Relaxed structures: P63/mmc Zr(0001) on C2/c Ba2ZnO3(010)

8 cells of Zr(0001) on 1 of Ba2ZnO3(010), with [1-100] along [100]; the film is strained by +4.7% and −4.2% in the plane and −0.6% along its normal. The learned potential PET-MAD placed the film on the substrate, for up to three pairs of terminations. DFT then relaxed up to 6 Å on each side of the interface, with the rest of the substrate held and the rest of the film rigid, and the same atoms of each slab alone.

The interface (Ba32O48Zn16Zr40), relaxed in r2SCAN+rVV10:
136
Lattice="5.8028 0 0 0.759 12.5339 0 0 0 48" pbc="T T F"
Ba 4.804 8.129 6.777
Ba 2.134 10.672 6.775
O 1.474 7.99 7.095
O 5.465 10.808 7.095
Ba 4.388 0.98 7.734
Ba 1.785 5.284 7.735
O 1.618 0.32 7.94
O 4.557 5.946 7.939
O 5.987 3.131 8.175
O 3.471 9.397 8.901
Zn 1.495 1.993 8.988
O 3.088 3.132 9.019
Zn 4.681 4.274 8.987
Zn 1.825 8.302 8.999
Zn 5.116 10.499 9.001
O 1.907 6.648 10.047
O 5.025 12.152 10.048
O 0.571 9.403 10.112
Ba 4.738 7.176 10.239
Ba 2.203 11.625 10.24
O 1.235 1.633 10.967
O 4.941 4.633 10.966
Ba 4.396 1.945 11.293
Ba 1.786 4.323 11.294
Ba 1.842 8.181 12.358
Ba 5.099 10.62 12.358
O 4.442 7.933 12.745
O 2.5 10.868 12.745
Ba 1.459 0.943 13.507
Ba 4.723 5.324 13.507
O 4.507 0.431 13.565
O 3.091 3.134 13.607
O 1.676 5.836 13.565
Zn 4.353 2.047 14.707
O 0.19 3.134 14.717
Zn 1.829 4.22 14.707
Zn 4.733 8.314 14.661
O 0.569 9.4 14.651
Zn 2.209 10.487 14.661
O 4.886 6.698 15.802
O 3.471 9.4 15.761
O 2.055 12.103 15.802
Ba 1.839 7.21 15.86
Ba 5.103 11.591 15.86
O 4.062 1.666 16.622
O 2.12 4.601 16.622
Ba 1.462 1.914 17.009
Ba 4.72 4.353 17.009
Ba 4.743 8.181 18.023
Ba 2.198 10.62 18.023
O 1.54 7.933 18.409
O 5.401 10.868 18.409
O 1.605 0.431 19.23
Ba 4.361 0.943 19.171
Ba 1.822 5.324 19.171
O 4.577 5.836 19.23
O 0.19 3.134 19.271
Zn 1.831 8.314 20.325
O 3.471 9.4 20.315
Zn 5.11 10.487 20.325
Zn 1.452 2.047 20.371
O 3.091 3.134 20.381
Zn 4.731 4.22 20.371
O 0.569 9.4 21.425
O 1.985 6.698 21.466
Ba 4.74 7.21 21.525
Ba 2.201 11.591 21.525
O 4.957 12.103 21.466
O 1.161 1.666 22.287
O 5.022 4.601 22.287
Ba 4.364 1.914 22.673
Ba 1.818 4.353 22.673
Ba 1.885 8.19 23.752
Ba 5.074 10.605 23.78
O 4.563 7.843 23.992
O 2.419 10.969 23.981
Ba 1.549 0.964 24.831
Ba 4.652 5.305 24.834
O 4.41 0.479 24.995
O 1.741 5.791 24.994
O 3.095 3.134 25.927
Zn 4.859 8.203 25.932
O 0.663 9.337 25.932
Zn 2.198 10.601 25.916
O 0.196 3.14 26.25
Zn 4.516 1.873 26.291
Zn 1.689 4.41 26.313
O 3.586 9.483 26.582
O 4.646 6.6 26.99
O 2.002 12.204 26.975
Ba 2.04 7.582 27.437
Ba 5.212 11.246 27.467
Ba 1.597 1.794 28.17
Ba 4.59 4.444 28.187
O 1.78 4.911 28.437
O 4.435 1.373 28.473
Zr 1.709 5.258 30.424
Zr 4.475 1.025 30.457
Zr 4.995 7.076 31.137
Zr 2.332 11.787 31.125
Zr 1.976 8.581 31.22
Zr 4.993 10.253 31.274
Zr 1.611 2.335 31.486
Zr 4.591 4.018 31.482
Zr 3.065 6.834 33.466
Zr 6.308 11.714 33.537
Zr 2.728 0.564 33.612
Zr 5.936 5.457 33.593
Zr 3.141 10.033 33.629
Zr 5.528 2.187 33.695
Zr 5.999 8.533 33.678
Zr 2.755 3.802 33.795
Zr 4.426 0.818 36.202
Zr 1.619 2.385 36.202
Zr 4.616 3.951 36.202
Zr 1.809 5.518 36.202
Zr 4.805 7.085 36.202
Zr 1.999 8.651 36.202
Zr 4.995 10.218 36.202
Zr 2.188 11.785 36.202
Zr 2.6 0.743 38.801
Zr 5.596 2.31 38.801
Zr 2.789 3.876 38.801
Zr 5.786 5.443 38.801
Zr 2.979 7.01 38.801
Zr 5.975 8.576 38.801
Zr 3.169 10.143 38.801
Zr 6.165 11.71 38.801
Zr 4.432 0.85 41.214
Zr 1.626 2.417 41.214
Zr 4.622 3.984 41.214
Zr 1.815 5.551 41.214
Zr 4.812 7.117 41.214
Zr 2.005 8.684 41.214
Zr 5.002 10.251 41.214
Zr 2.195 11.817 41.214

The strained slab of P63/mmc Zr(0001) alone (Zr40), relaxed in r2SCAN+rVV10:
40
Lattice="5.8028 0 0 0.759 12.5339 0 0 0 23.04" pbc="T T F"
Zr 4.506 0.702 6.52
Zr 1.705 2.269 6.52
Zr 4.699 3.827 6.519
Zr 1.901 5.409 6.521
Zr 4.878 6.963 6.519
Zr 2.095 8.537 6.516
Zr 5.068 10.098 6.519
Zr 2.275 11.665 6.521
Zr 2.72 0.619 8.915
Zr 5.719 2.183 8.913
Zr 2.913 3.752 8.915
Zr 5.909 5.317 8.912
Zr 3.103 6.887 8.916
Zr 6.101 8.45 8.909
Zr 3.29 10.018 8.917
Zr 6.284 11.584 8.913
Zr 4.502 0.718 11.521
Zr 1.696 2.285 11.521
Zr 4.692 3.851 11.521
Zr 1.886 5.418 11.521
Zr 4.882 6.985 11.521
Zr 2.075 8.552 11.521
Zr 5.072 10.118 11.521
Zr 2.265 11.685 11.521
Zr 2.676 0.643 14.12
Zr 5.673 2.21 14.12
Zr 2.866 3.776 14.12
Zr 5.862 5.343 14.12
Zr 3.056 6.91 14.12
Zr 6.052 8.477 14.12
Zr 3.245 10.044 14.12
Zr 6.242 11.61 14.12
Zr 4.509 0.751 16.533
Zr 1.702 2.317 16.533
Zr 4.699 3.884 16.533
Zr 1.892 5.451 16.533
Zr 4.888 7.017 16.533
Zr 2.082 8.584 16.533
Zr 5.078 10.151 16.533
Zr 2.272 11.718 16.533
